Relaxed point defects in Sr3Sn5 (Cmcm)

Each is one defect in a periodic cell, named by the atoms that it adds and removes. Nearby atoms may have rearranged, and its site needn't be the most stable one. Unless it was free, the lattice is the bulk crystal's, which may come from another functional.

One interstitial S atom (SSn40Sr24), relaxed in r2SCAN with the lattice free:
65
Lattice="10.7661 8.7455 0.0027 -10.7819 8.7657 0.0892 -0.0355 -8.6974 10.9332" pbc="T T T"
Sr 2.197 4.388 0.017
Sr -3.232 8.785 0.059
Sn 0.022 7.166 0.615
Sn -5.387 11.511 0.697
Sn 5.335 11.49 0.716
Sn 0.004 15.789 0.704
S -1.794 2.005 0.975
Sr 5.393 5.713 2.721
Sn 5.41 9.195 2.717
Sr 0.134 1.246 2.799
Sn 3.316 2.588 2.764
Sn 0.003 4.803 2.768
Sr -5.403 5.738 2.773
Sn -8.663 6.903 2.836
Sn -2.111 6.941 2.761
Sn 2.117 6.922 2.755
Sn 8.652 6.895 2.752
Sn -5.399 9.182 2.808
Sr -0.015 10.079 2.771
Sn -3.269 11.301 2.828
Sn 3.269 11.31 2.836
Sn -0.027 13.521 2.811
Sn -3.46 2.705 2.963
Sn -0.032 -1.63 4.895
Sn 5.415 2.778 4.916
Sn 0.001 7.125 4.903
Sn -5.622 2.883 5.129
Sr 3.203 8.741 5.446
Sr 3.222 0.011 5.466
Sr -3.262 0.074 5.487
Sr 2.161 4.371 5.497
Sr 8.59 4.368 5.487
Sr -3.274 8.718 5.527
Sr -8.667 4.429 5.573
Sr -2.178 4.405 5.564
Sn 5.363 5.993 6.04
Sn -0.016 1.636 6.108
Sn -5.466 5.951 6.108
Sn -0.006 10.359 6.105
Sn -3.31 -2.471 8.15
Sn 8.729 1.747 8.135
Sn -8.54 1.884 8.083
Sn 3.216 -2.474 8.191
Sr -0.031 -1.309 8.217
Sn -5.446 -0.356 8.245
Sn 5.338 -0.381 8.209
Sn 2.125 1.841 8.233
Sr 5.39 3.073 8.247
Sn -0.001 3.963 8.24
Sn -3.346 6.222 8.248
Sn 3.241 6.227 8.205
Sn 0.006 -4.824 8.254
Sn -2.12 1.825 8.251
Sr -5.373 3.091 8.334
Sr -0.024 7.409 8.252
Sn 0.184 -7.196 10.181
Sn 5.319 -2.753 10.319
Sn -5.43 -2.633 10.328
Sn 0.001 1.643 10.39
Sr 7.498 -0.114 10.849
Sr -2.235 -4.124 10.917
Sr 3.203 0.02 10.952
Sr -7.593 0.081 11.008
Sr -2.197 4.377 10.971
Sr 2.121 4.399 10.979
